Relaxed crystal structures

Pb2SnO4 (P42/mbc), relaxed in r2SCAN+rVV10:
{"group": "P4_2/mbc", "cell": {"a": 8.735, "c": 6.317}, "sites": [["Pb", "8h", 0.1416, 0.1593, 0], ["Sn", "4d", 0, 0.5, 0.25], ["O", "8g", 0.3341, 0.8341, 0.25], ["O", "8h", 0.0962, 0.6249, 0]]}

Pb2SnO4 (Pbam), relaxed in r2SCAN+rVV10:
{"group": "Pbam", "cell": {"a": 9.078, "b": 8.355, "c": 6.325}, "sites": [["Pb", "4g", 0.1539, 0.1483, 0], ["Pb", "4h", 0.8309, 0.1267, 0.5], ["Sn", "4f", 0, 0.5, 0.2492], ["O", "8i", 0.3351, 0.8324, 0.2498], ["O", "4g", 0.092, 0.6318, 0], ["O", "4h", 0.3822, 0.1022, 0.5]]}

Ba2TiO4 (P21/c), relaxed in r2SCAN+rVV10:
{"group": "P2_1/c", "cell": {"a": 6.1, "b": 7.652, "c": 11.813, "beta": 117.5}, "sites": [["Ba", "4e", 0.0267, 0.0005, 0.3013], ["Ba", "4e", 0.3087, 0.1576, 0.0757], ["Ti", "4e", 0.3424, 0.7203, 0.0824], ["O", "4e", 0.1411, 0.6749, 0.6377], ["O", "4e", 0.2542, 0.6818, 0.4263], ["O", "4e", 0.2824, 0.0103, 0.5676], ["O", "4e", 0.3333, 0.2356, 0.8132]]}
